Relaxed structures from a DFT study of perovskite SrTiO3 with 1 Hf for Ti in 4 formula units; (001) film clamped to the lattice of SrRuO3

They can include metastable forms, forms that only their symmetry keeps from distorting, and reference structures, such as a clean host or a free molecule. Many lattices were held, and may come from another functional. Learned potentials proposed many of the starting structures, and made any amorphous part.

A crystal, started in the perovskite structure (1 Hf, 12 O, 4 Sr and 3 Ti atoms), relaxed in PBEsol while clamped as a (001) film:
20
Lattice="3.9001 3.9001 0 3.9001 -3.9001 0 -0.0022 -0.002 -8.0035" pbc="T T T"
O 3.868 -2.446 -6.062
O 5.354 -0.154 -6.06
O 2.261 -0.032 -6.037
Hf 5.756 1.856 -6.024
O 3.747 2.261 -6.035
Ti 1.855 1.856 -5.915
O 5.745 -2.03 -4.044
O 5.777 1.849 -3.975
Sr 3.804 -0.097 -3.934
Sr 7.704 -0.095 -3.934
O 1.71 -0.087 -2.056
O 3.812 1.709 -2.059
O 3.814 -1.884 -2.031
O 5.916 -0.089 -2.034
Ti 5.747 1.846 -2.023
Ti 5.746 -2.053 -1.932
Sr 3.802 -0.096 -0.07
O 1.876 1.85 -0.083
O 5.748 1.874 -0.096
Sr 3.802 3.8 -0.07

A crystal, started in the perovskite structure (HfSr4Ti3O12), relaxed in r2SCAN+rVV10 while clamped as a (001) film:
{"group": "P4", "cell": {"a": 5.529, "c": 8.001}, "sites": [["Hf", "1a", 0, 0, 0.7528], ["O", "1a", 0, 0, 0.0119], ["O", "1a", 0, 0, 0.4966], ["O", "1b", 0.5, 0.5, 0.0103], ["O", "1b", 0.5, 0.5, 0.5053], ["O", "4d", 0.2088, 0.3064, 0.7555], ["O", "4d", 0.2351, 0.7348, 0.2552], ["Sr", "2c", 0, 0.5, 0.0089], ["Sr", "2c", 0, 0.5, 0.4917], ["Ti", "1a", 0, 0, 0.2528], ["Ti", "1b", 0.5, 0.5, 0.2421], ["Ti", "1b", 0.5, 0.5, 0.7399]]}

A crystal, started in the perovskite structure (1 Hf, 12 O, 4 Sr and 3 Ti atoms), relaxed in LDA while clamped as a (001) film:
20
Lattice="3.8642 3.8642 0 3.8642 -3.8642 0 -0.0016 -0.0012 -7.9272" pbc="T T T"
O 3.834 -2.446 -5.991
O 5.282 -0.154 -5.991
O 2.262 -0.031 -5.983
Hf 5.704 1.84 -5.968
O 3.711 2.262 -5.983
Ti 1.84 1.84 -5.876
O 5.701 -2.02 -3.996
Sr 3.773 -0.093 -3.9
O 5.709 1.836 -3.934
Sr 3.772 3.772 -3.899
O 3.775 -1.859 -2.018
O 1.677 -0.09 -2.025
O 5.869 -0.093 -2.018
O 3.772 1.677 -2.025
Ti 5.704 1.839 -2.005
Ti 1.84 1.839 -1.928
Sr 3.772 -0.092 -0.078
O 1.845 1.837 -0.069
O 5.702 1.846 -0.094
Sr 3.772 3.771 -0.078
